Relaxed structures: P4/mbm Nb3B2(100) on Cmcm YGe(010)

5 cells of Nb3B2(100) on 6 of YGe(010), with [012] along [102]; the film is strained by +0.1% and −0.8% in the plane and +0.4% along its normal. The learned potential PET-MAD placed the film on the substrate, for up to three pairs of terminations. DFT then relaxed up to 6 Å on each side of the interface, with the rest of the substrate held and the rest of the film rigid, and the same atoms of each slab alone.

The interface (40 B, 36 Ge, 60 Nb and 36 Y atoms), relaxed in r2SCAN+rVV10:
172
Lattice="7.8845 4.2763 0 -7.8845 8.5527 0 0 0 40.32" pbc="T T F"
Ge -2.963 4.275 6.621
Ge 0.979 4.275 6.621
Ge 4.922 4.275 6.621
Ge -6.905 8.552 6.621
Ge -2.963 8.552 6.621
Ge 0.979 8.552 6.621
Y -0.992 2.137 6.85
Y 2.95 2.137 6.85
Y -4.934 6.414 6.85
Y -0.992 6.414 6.85
Y 2.95 6.414 6.85
Y -0.992 10.69 6.85
Y -2.958 4.274 9.441
Y 0.985 4.274 9.441
Y 4.927 4.274 9.441
Y -6.9 8.551 9.441
Y -2.958 8.551 9.441
Y 0.985 8.551 9.441
Ge -0.986 2.138 10.06
Ge 2.956 2.138 10.06
Ge -4.928 6.414 10.06
Ge -0.986 6.414 10.06
Ge 2.956 6.414 10.06
Ge -0.986 10.691 10.06
Ge 0.986 2.138 11.831
Ge -2.957 6.415 11.831
Ge 0.986 6.415 11.831
Ge 4.928 6.415 11.831
Ge -2.957 10.691 11.831
Ge 0.986 10.691 11.831
Y -0.986 4.276 12.405
Y 2.957 4.276 12.405
Y 6.899 4.276 12.405
Y -4.928 8.553 12.405
Y -0.986 8.553 12.405
Y 2.957 8.553 12.405
Y 0.986 2.138 14.79
Y -2.957 6.415 14.79
Y 0.986 6.415 14.79
Y 4.928 6.415 14.79
Y -2.957 10.691 14.79
Y 0.986 10.691 14.79
Ge -0.986 4.276 15.364
Ge 2.957 4.276 15.364
Ge 6.899 4.276 15.364
Ge -4.928 8.553 15.364
Ge -0.986 8.553 15.364
Ge 2.957 8.553 15.364
Ge 0.97 4.27 17.149
Ge 4.914 4.271 17.117
Ge -2.995 4.263 17.175
Ge 0.995 8.542 17.209
Ge -6.874 8.566 17.213
Ge -2.952 8.562 17.189
Y -0.984 2.133 17.692
Y -0.957 10.689 17.703
Y 2.961 2.135 17.762
Y -4.922 6.435 17.778
Y -1.013 6.419 17.78
Y 2.912 6.386 17.841
Y 5.125 4.52 20.044
Y 0.768 4.139 20.057
Y -3.111 3.942 20.211
Y -6.79 8.985 20.426
Ge -0.802 10.874 20.453
Ge 3.28 2.367 20.642
Ge -1.397 6.288 20.633
Ge -5.113 6.644 20.57
Y 0.805 8.255 20.691
Y -2.895 8.706 20.703
Ge 2.825 6.11 20.905
Ge -1.229 2.245 21.683
Nb 2.467 3.918 22.533
Nb -2.336 11.483 22.537
Nb -0.712 4.771 22.613
Nb -3.84 5.607 22.576
Nb 0.892 10.713 22.558
B 0.482 2.741 22.901
B -1.105 9.513 22.91
B -4.334 10.37 22.859
B -2.681 3.627 22.985
B 2.052 8.74 23.037
Nb 4.563 5.509 23.301
Nb -0.245 0.298 23.379
Nb 1.458 6.346 23.372
Nb -1.708 7.203 23.384
Nb -4.924 7.991 23.363
B 3.897 3.102 24.171
B 0.782 3.964 24.222
B -0.802 10.79 24.188
B -2.349 4.843 24.251
B 2.368 9.953 24.256
Nb 1.867 1.75 24.566
Nb -1.253 2.63 24.628
Nb 3.495 7.772 24.632
Nb 0.326 8.614 24.609
Nb -2.866 9.439 24.551
Nb 5.839 3.936 25.466
Nb 2.69 4.803 25.47
Nb -0.453 5.672 25.498
Nb -3.617 6.521 25.49
Nb -6.772 7.367 25.488
B -0.025 0.918 25.904
B 4.719 6.044 25.896
B 1.563 6.913 25.909
B -1.597 7.77 25.904
B -4.759 8.618 25.895
Nb 3.751 2.427 26.572
Nb 0.611 3.292 26.595
Nb -2.54 4.152 26.606
Nb 2.184 9.281 26.612
Nb -0.98 10.129 26.582
B 4.381 4.788 27.221
B 1.237 5.648 27.227
B -1.925 6.507 27.227
B -5.085 7.361 27.224
B -0.358 12.487 27.221
Nb 1.677 0.938 27.692
Nb -1.477 1.793 27.692
Nb 3.254 6.925 27.692
Nb 0.1 7.78 27.692
Nb -3.054 8.635 27.692
Nb 5.62 3.076 28.579
Nb 2.466 3.931 28.579
Nb -0.688 4.786 28.579
Nb -3.842 5.642 28.579
Nb 0.889 10.773 28.579
B 0.438 2.657 29.031
B -2.715 3.512 29.031
B 2.015 8.644 29.031
B -1.139 9.499 29.031
B -4.292 10.354 29.031
Nb -0.181 0.302 29.67
Nb 4.55 5.434 29.67
Nb 1.396 6.289 29.67
Nb -1.758 7.144 29.67
Nb -4.911 7.999 29.67
B 3.926 3.061 30.342
B 0.772 3.917 30.342
B -2.382 4.772 30.342
B 2.349 9.903 30.342
B -0.805 10.759 30.342
Nb 1.905 1.8 30.785
Nb -1.248 2.656 30.785
Nb 3.482 7.787 30.785
Nb 0.329 8.643 30.785
Nb -2.825 9.498 30.785
Nb 5.846 3.941 31.633
Nb 2.692 4.796 31.633
Nb -0.462 5.651 31.633
Nb -3.615 6.507 31.633
Nb -6.769 7.362 31.633
B 0.006 1.006 32.051
B 4.736 6.138 32.051
B 1.582 6.993 32.051
B -1.571 7.849 32.051
B -4.725 8.704 32.051
Nb 3.765 2.438 32.914
Nb 0.611 3.293 32.914
Nb -2.543 4.148 32.914
Nb 2.188 9.28 32.914
Nb -0.966 10.135 32.914
B 4.401 4.885 33.235
B 1.247 5.74 33.235
B -1.907 6.596 33.235
B -5.06 7.451 33.235
B -0.33 12.583 33.235
Nb 6.367 5.908 33.733
Nb 3.214 6.763 33.733
Nb 0.06 7.619 33.733
Nb -3.094 8.474 33.733
Nb -6.248 9.329 33.733

The strained slab of P4/mbm Nb3B2(100) alone (40 B and 60 Nb atoms), relaxed in r2SCAN+rVV10:
100
Lattice="7.8845 4.2763 0 -7.8845 8.5527 0 0 0 25.6" pbc="T T F"
Nb 2.39 3.803 7.205
Nb -0.764 4.658 7.205
Nb -3.917 5.513 7.205
Nb 0.813 10.645 7.205
Nb -2.34 11.5 7.205
B 0.436 2.789 7.677
B -2.718 3.645 7.677
B 2.013 8.776 7.677
B -1.141 9.632 7.677
B -4.295 10.487 7.677
Nb -0.202 0.356 8.015
Nb 4.529 5.488 8.015
Nb 1.375 6.343 8.015
Nb -1.779 7.198 8.015
Nb -4.932 8.054 8.015
B 3.914 3.179 8.882
B 0.76 4.034 8.882
B -2.393 4.89 8.882
B 2.337 10.021 8.882
B -0.817 10.877 8.882
Nb 1.858 1.776 9.278
Nb -1.296 2.631 9.278
Nb 3.435 7.763 9.278
Nb 0.281 8.618 9.278
Nb -2.873 9.473 9.278
Nb 5.811 3.957 10.134
Nb 2.657 4.812 10.134
Nb -0.497 5.667 10.134
Nb -3.65 6.522 10.134
Nb 1.08 11.654 10.134
B -0.058 0.917 10.57
B 4.672 6.048 10.57
B 1.519 6.903 10.57
B -1.635 7.759 10.57
B -4.789 8.614 10.57
Nb 3.721 2.435 11.255
Nb 0.567 3.29 11.255
Nb -2.587 4.146 11.255
Nb 2.144 9.277 11.255
Nb -1.01 10.132 11.255
B 4.343 4.794 11.89
B 1.189 5.649 11.89
B -1.965 6.504 11.89
B -5.119 7.36 11.89
B -0.388 12.491 11.89
Nb 1.637 0.939 12.358
Nb -1.517 1.794 12.358
Nb 3.214 6.926 12.358
Nb 0.06 7.781 12.358
Nb -3.094 8.636 12.358
Nb 5.58 3.077 13.245
Nb 2.426 3.932 13.245
Nb -0.728 4.787 13.245
Nb -3.881 5.643 13.245
Nb 0.849 10.774 13.245
B 0.399 2.658 13.696
B -2.755 3.513 13.696
B 1.975 8.645 13.696
B -1.178 9.5 13.696
B -4.332 10.355 13.696
Nb -0.22 0.303 14.336
Nb 4.51 5.434 14.336
Nb 1.357 6.29 14.336
Nb -1.797 7.145 14.336
Nb -4.951 8 14.336
B 3.886 3.062 15.008
B 0.732 3.917 15.008
B -2.422 4.773 15.008
B 2.309 9.904 15.008
B -0.845 10.759 15.008
Nb 1.866 1.801 15.451
Nb -1.288 2.657 15.451
Nb 3.443 7.788 15.451
Nb 0.289 8.644 15.451
Nb -2.865 9.499 15.451
Nb 5.806 3.942 16.298
Nb 2.652 4.797 16.298
Nb -0.501 5.652 16.298
Nb -3.655 6.508 16.298
Nb 1.076 11.639 16.298
B -0.034 1.007 16.717
B 4.696 6.139 16.717
B 1.543 6.994 16.717
B -1.611 7.85 16.717
B -4.765 8.705 16.717
Nb 3.725 2.438 17.58
Nb 0.571 3.294 17.58
Nb -2.582 4.149 17.58
Nb 2.148 9.281 17.58
Nb -1.006 10.136 17.58
B 4.361 4.886 17.901
B 1.207 5.741 17.901
B -1.946 6.597 17.901
B -5.1 7.452 17.901
B -0.37 12.584 17.901
Nb 6.328 5.909 18.399
Nb 3.174 6.764 18.399
Nb 0.02 7.62 18.399
Nb -3.134 8.475 18.399
Nb -6.288 9.33 18.399

The interface (40 B, 36 Ge, 60 Nb and 36 Y atoms), relaxed in r2SCAN+rVV10:
172
Lattice="7.8845 4.2763 0 -7.8845 8.5527 0 0 0 40.32" pbc="T T F"
Ge -2.963 4.275 6.576
Ge 0.979 4.275 6.576
Ge 4.922 4.275 6.576
Ge -6.905 8.552 6.576
Ge -2.963 8.552 6.576
Ge 0.979 8.552 6.576
Y -0.992 2.137 6.805
Y 2.95 2.137 6.805
Y -4.934 6.414 6.805
Y -0.992 6.414 6.805
Y 2.95 6.414 6.805
Y -0.992 10.69 6.805
Y -2.958 4.274 9.396
Y 0.985 4.274 9.396
Y 4.927 4.274 9.396
Y -6.9 8.551 9.396
Y -2.958 8.551 9.396
Y 0.985 8.551 9.396
Ge -0.986 2.138 10.015
Ge 2.956 2.138 10.015
Ge -4.928 6.414 10.015
Ge -0.986 6.414 10.015
Ge 2.956 6.414 10.015
Ge -0.986 10.691 10.015
Ge 0.986 2.138 11.786
Ge -2.957 6.415 11.786
Ge 0.986 6.415 11.786
Ge 4.928 6.415 11.786
Ge -2.957 10.691 11.786
Ge 0.986 10.691 11.786
Y -0.986 4.276 12.361
Y 2.957 4.276 12.361
Y 6.899 4.276 12.361
Y -4.928 8.553 12.361
Y -0.986 8.553 12.361
Y 2.957 8.553 12.361
Y 0.986 2.138 14.745
Y -2.957 6.415 14.745
Y 0.986 6.415 14.745
Y 4.928 6.415 14.745
Y -2.957 10.691 14.745
Y 0.986 10.691 14.745
Ge -0.986 4.276 15.319
Ge 2.957 4.276 15.319
Ge 6.899 4.276 15.319
Ge -4.928 8.553 15.319
Ge -0.986 8.553 15.319
Ge 2.957 8.553 15.319
Ge 0.979 4.271 17.069
Ge 4.911 4.272 17.091
Ge -6.88 8.563 17.087
Ge -2.953 4.273 17.186
Ge -2.931 8.557 17.178
Ge 0.999 8.554 17.168
Y 2.977 2.125 17.737
Y -4.891 6.421 17.658
Y -0.978 6.426 17.74
Y -0.965 10.709 17.663
Y -1.001 2.125 17.755
Y 2.942 6.406 17.763
Y 0.913 4.134 19.925
Y 4.935 4.422 20.031
Y -6.815 8.696 20.037
Y -3.03 4.126 20.278
Y -2.88 8.488 20.316
Y 1.103 8.522 20.309
Ge -5.103 6.51 20.438
Ge -1.019 10.903 20.472
Ge -0.818 6.452 20.701
Ge 2.801 6.158 20.84
Ge -0.92 2.121 20.865
Ge 3.088 2.01 21.045
B 7.201 4.355 22.124
B 0.946 6.047 22.094
B -5.328 7.769 22.198
B -2.188 6.815 22.318
B 4.086 5.241 22.351
Nb 5.217 2.939 22.624
Nb 2.162 3.986 22.627
Nb -1.023 4.637 22.618
Nb 0.548 10.792 22.565
Nb -4.197 5.656 22.705
Nb 1.336 1.079 23.293
Nb -0.302 7.85 23.334
Nb 6 6.15 23.396
Nb 2.896 7.076 23.402
Nb -3.412 8.744 23.45
B 1.759 9.135 23.914
B -1.374 9.966 23.938
B 3.353 2.276 23.992
B 0.229 3.133 23.967
B -2.962 3.977 23.951
Nb 0.799 5.487 24.497
Nb -5.491 7.185 24.51
Nb -0.762 12.312 24.476
Nb 3.952 4.604 24.57
Nb -2.328 6.302 24.575
B -0.152 1.824 25.137
B 1.402 7.83 25.128
B 4.572 6.966 25.175
B -1.726 8.676 25.163
B -4.902 9.539 25.157
Nb 0.29 9.944 25.645
Nb 1.87 3.108 25.67
Nb -1.271 3.948 25.672
Nb -4.439 4.814 25.689
Nb -2.847 10.797 25.679
Nb 5.826 5.25 26.521
Nb 2.662 6.115 26.513
Nb -0.488 6.963 26.505
Nb -3.642 7.824 26.524
Nb -6.797 8.676 26.498
B 3.796 3.974 26.996
B 0.642 4.832 26.979
B -2.515 5.682 26.997
B -5.67 6.542 26.979
B -0.931 11.673 26.971
Nb 0.016 2.457 27.643
Nb 4.747 7.589 27.643
Nb 1.593 8.444 27.643
Nb -1.561 9.299 27.643
Nb -4.715 10.155 27.643
B 7.279 4.373 28.299
B 4.125 5.228 28.299
B 0.972 6.083 28.299
B -2.182 6.939 28.299
B -5.336 7.794 28.299
Nb 5.253 3.099 28.733
Nb 2.099 3.954 28.733
Nb -1.054 4.809 28.733
Nb -4.208 5.664 28.733
Nb 0.522 10.796 28.733
Nb 1.311 0.958 29.633
Nb 6.042 6.089 29.633
Nb 2.888 6.945 29.633
Nb -0.266 7.8 29.633
Nb -3.42 8.655 29.633
B 3.335 2.218 30.058
B 0.181 3.073 30.058
B -2.972 3.929 30.058
B 1.758 9.06 30.058
B -1.396 9.915 30.058
Nb 3.961 4.604 30.745
Nb 0.807 5.459 30.745
Nb -2.347 6.315 30.745
Nb -5.5 7.17 30.745
Nb -0.77 12.302 30.745
B -0.164 1.782 31.436
B 4.567 6.913 31.436
B 1.413 7.769 31.436
B -1.741 8.624 31.436
B -4.894 9.479 31.436
Nb 1.862 3.039 31.817
Nb -1.292 3.894 31.817
Nb 3.439 9.026 31.817
Nb 0.285 9.881 31.817
Nb -2.869 10.736 31.817
Nb 5.807 5.189 32.706
Nb 2.654 6.045 32.706
Nb -0.5 6.9 32.706
Nb -3.654 7.755 32.706
Nb -6.808 8.611 32.706
B 3.764 3.843 32.961
B 0.61 4.698 32.961
B -2.544 5.553 32.961
B -5.698 6.409 32.961
B -0.967 11.54 32.961
Nb 0.059 2.592 33.786
Nb -3.095 3.448 33.786
Nb 1.636 8.579 33.786
Nb -1.518 9.434 33.786
Nb -4.672 10.29 33.786

The strained slab of P4/mbm Nb3B2(100) alone (40 B and 60 Nb atoms), relaxed in r2SCAN+rVV10:
100
Lattice="7.8845 4.2763 0 -7.8845 8.5527 0 0 0 25.6" pbc="T T F"
B 7.282 4.357 7.082
B 4.128 5.212 7.082
B 0.974 6.068 7.082
B -2.18 6.923 7.082
B -5.334 7.778 7.082
Nb 5.29 3.226 7.307
Nb 2.136 4.081 7.307
Nb -1.017 4.937 7.307
Nb -4.171 5.792 7.307
Nb 0.559 10.924 7.307
Nb 1.347 1.024 8.062
Nb 6.077 6.156 8.062
Nb 2.924 7.011 8.062
Nb -0.23 7.867 8.062
Nb -3.384 8.722 8.062
B 3.37 2.311 8.584
B 0.217 3.167 8.584
B -2.937 4.022 8.584
B 1.794 9.153 8.584
B -1.36 10.009 8.584
Nb 3.975 4.613 9.285
Nb 0.821 5.468 9.285
Nb -2.333 6.323 9.285
Nb -5.487 7.178 9.285
Nb -0.756 12.31 9.285
B -0.132 1.849 9.828
B 4.599 6.981 9.828
B 1.445 7.836 9.828
B -1.709 8.691 9.828
B -4.863 9.546 9.828
Nb 1.885 3.09 10.356
Nb -1.269 3.946 10.356
Nb -4.423 4.801 10.356
Nb 0.308 9.932 10.356
Nb -2.846 10.788 10.356
Nb 5.841 5.281 11.222
Nb 2.688 6.137 11.222
Nb -0.466 6.992 11.222
Nb -3.62 7.847 11.222
Nb -6.774 8.702 11.222
B 3.809 3.976 11.698
B 0.655 4.831 11.698
B -2.499 5.686 11.698
B -5.653 6.542 11.698
B -0.922 11.673 11.698
Nb 0.032 2.467 12.352
Nb 4.763 7.599 12.352
Nb 1.609 8.454 12.352
Nb -1.545 9.31 12.352
Nb -4.699 10.165 12.352
B 7.295 4.383 13.008
B 4.141 5.238 13.008
B 0.987 6.093 13.008
B -2.167 6.949 13.008
B -5.321 7.804 13.008
Nb 5.269 3.109 13.442
Nb 2.115 3.964 13.442
Nb -1.039 4.819 13.442
Nb -4.193 5.675 13.442
Nb 0.538 10.806 13.442
Nb 1.327 0.968 14.342
Nb 6.058 6.1 14.342
Nb 2.904 6.955 14.342
Nb -0.25 7.81 14.342
Nb -3.404 8.665 14.342
B 3.351 2.228 14.767
B 0.197 3.084 14.767
B -2.957 3.939 14.767
B 1.774 9.071 14.767
B -1.38 9.926 14.767
Nb 3.977 4.614 15.454
Nb 0.823 5.47 15.454
Nb -2.331 6.325 15.454
Nb -5.485 7.18 15.454
Nb -0.754 12.312 15.454
B -0.148 1.792 16.145
B 4.583 6.924 16.145
B 1.429 7.779 16.145
B -1.725 8.634 16.145
B -4.879 9.489 16.145
Nb 1.877 3.049 16.526
Nb -1.276 3.904 16.526
Nb 3.454 9.036 16.526
Nb 0.3 9.891 16.526
Nb -2.853 10.746 16.526
Nb 5.823 5.2 17.415
Nb 2.669 6.055 17.415
Nb -0.485 6.91 17.415
Nb -3.638 7.765 17.415
Nb -6.792 8.621 17.415
B 3.779 3.853 17.67
B 0.626 4.708 17.67
B -2.528 5.564 17.67
B -5.682 6.419 17.67
B -0.951 11.55 17.67
Nb 0.075 2.603 18.495
Nb -3.079 3.458 18.495
Nb 1.652 8.589 18.495
Nb -1.502 9.445 18.495
Nb -4.656 10.3 18.495

The interface (40 B, 36 Ge, 60 Nb and 36 Y atoms), relaxed in r2SCAN+rVV10:
172
Lattice="7.8845 4.2763 0 -7.8845 8.5527 0 0 0 40.32" pbc="T T F"
Y -2.965 4.282 6.708
Y 0.978 4.282 6.708
Y 4.92 4.282 6.708
Y -6.907 8.559 6.708
Y -2.965 8.559 6.708
Y 0.978 8.559 6.708
Ge -0.993 2.143 7.146
Ge 2.949 2.143 7.146
Ge -4.935 6.419 7.146
Ge -0.993 6.419 7.146
Ge 2.949 6.419 7.146
Ge -0.993 10.695 7.146
Ge 0.981 2.14 8.999
Ge -2.961 6.416 8.999
Ge 0.981 6.416 8.999
Ge 4.923 6.416 8.999
Ge -2.961 10.693 8.999
Ge 0.981 10.693 8.999
Y -0.989 4.277 9.583
Y 2.953 4.277 9.583
Y 6.896 4.277 9.583
Y -4.931 8.554 9.583
Y -0.989 8.554 9.583
Y 2.953 8.554 9.583
Y 0.986 2.138 11.96
Y -2.957 6.415 11.96
Y 0.986 6.415 11.96
Y 4.928 6.415 11.96
Y -2.957 10.691 11.96
Y 0.986 10.691 11.96
Ge -0.986 4.276 12.535
Ge 2.957 4.276 12.535
Ge 6.899 4.276 12.535
Ge -4.928 8.553 12.535
Ge -0.986 8.553 12.535
Ge 2.957 8.553 12.535
Ge -2.957 4.276 14.344
Ge 0.986 4.276 14.344
Ge 4.928 4.276 14.344
Ge -6.899 8.553 14.344
Ge -2.957 8.553 14.344
Ge 0.986 8.553 14.344
Y -0.986 2.138 14.918
Y 2.957 2.138 14.918
Y -4.928 6.415 14.918
Y -0.986 6.415 14.918
Y 2.957 6.415 14.918
Y -0.986 10.691 14.918
Y 4.983 4.349 17.216
Y 0.915 4.369 17.242
Y -3.031 4.275 17.329
Y -6.825 8.525 17.269
Y -2.953 8.508 17.438
Y 0.937 8.502 17.51
Ge -0.94 2.143 17.777
Ge 3.015 2.194 17.793
Ge 2.95 6.455 17.795
Ge -4.951 6.422 17.923
Ge -0.996 10.703 17.857
Ge -1.068 6.372 18.219
Ge 1.038 2.227 19.418
Ge -2.955 10.84 19.57
Y 2.907 4.444 19.861
Ge 1.144 10.653 19.899
Y 7.065 4.356 20.014
Ge -3.196 6.304 20.017
Y -1.322 3.727 20.2
Ge 0.364 6.136 20.518
Y -4.929 8.901 20.509
Y 2.649 8.001 20.771
Y -1.084 8.762 20.759
Ge 4.987 5.867 21.218
Nb 4.567 3.386 22.306
Nb 1.313 4.377 22.404
Nb -1.765 5.423 22.424
Nb -4.899 6.218 22.405
Nb -0.095 11.243 22.414
B 2.542 2.417 22.844
B 1.03 9.245 22.848
B -0.634 3.383 22.899
B -3.734 4.235 22.894
B -2.102 10.081 22.876
Nb 6.667 5.182 23.226
Nb 3.483 5.988 23.286
Nb 0.378 6.931 23.263
Nb -2.834 7.769 23.289
Nb -6.014 8.604 23.35
B -1.819 11.395 24.049
B 2.909 3.683 24.055
B -0.261 4.601 24.115
B -3.428 5.438 24.128
B 1.324 10.52 24.101
Nb 0.842 2.371 24.519
Nb -2.312 3.243 24.494
Nb 2.439 8.358 24.49
Nb -0.711 9.191 24.5
Nb -3.883 10.039 24.508
Nb 4.8 4.522 25.332
Nb 1.654 5.392 25.355
Nb -1.504 6.262 25.374
Nb -4.658 7.105 25.391
Nb 0.072 12.232 25.37
B -1.069 1.506 25.793
B 3.669 6.646 25.806
B 0.523 7.495 25.798
B -2.637 8.355 25.813
B -5.797 9.214 25.828
Nb 2.721 3.025 26.481
Nb -0.439 3.887 26.487
Nb -3.586 4.741 26.5
Nb 1.147 9.867 26.496
Nb -2.015 10.721 26.481
B 6.489 4.532 27.111
B 3.342 5.381 27.112
B 0.188 6.239 27.115
B -2.967 7.097 27.126
B -6.124 7.952 27.13
Nb 0.634 1.527 27.587
Nb 5.365 6.659 27.587
Nb 2.211 7.514 27.587
Nb -0.943 8.37 27.587
Nb -4.097 9.225 27.587
Nb 4.577 3.665 28.474
Nb 1.423 4.521 28.474
Nb -1.731 5.376 28.474
Nb -4.884 6.231 28.474
Nb -0.154 11.363 28.474
B 2.549 2.391 28.925
B -0.604 3.246 28.925
B -3.758 4.101 28.925
B 0.973 9.233 28.925
B -2.181 10.088 28.925
Nb 6.661 5.168 29.565
Nb 3.507 6.023 29.565
Nb 0.354 6.878 29.565
Nb -2.8 7.733 29.565
Nb -5.954 8.589 29.565
B 2.883 3.651 30.237
B -0.271 4.506 30.237
B -3.425 5.361 30.237
B 1.306 10.493 30.237
B -1.848 11.348 30.237
Nb 0.863 2.39 30.68
Nb -2.291 3.245 30.68
Nb 2.44 8.377 30.68
Nb -0.714 9.232 30.68
Nb -3.868 10.087 30.68
Nb 4.803 4.53 31.527
Nb 1.65 5.386 31.527
Nb -1.504 6.241 31.527
Nb -4.658 7.096 31.527
Nb 0.073 12.228 31.527
B -1.037 1.596 31.946
B 3.694 6.728 31.946
B 0.54 7.583 31.946
B -2.614 8.438 31.946
B -5.768 9.293 31.946
Nb 2.722 3.027 32.809
Nb -0.432 3.882 32.809
Nb -3.585 4.737 32.809
Nb 1.145 9.869 32.809
Nb -2.009 10.724 32.809
B 6.512 4.619 33.13
B 3.358 5.475 33.13
B 0.204 6.33 33.13
B -2.949 7.185 33.13
B -6.103 8.04 33.13
Nb 0.594 1.366 33.628
Nb 5.325 6.497 33.628
Nb 2.171 7.353 33.628
Nb -0.983 8.208 33.628
Nb -4.137 9.063 33.628
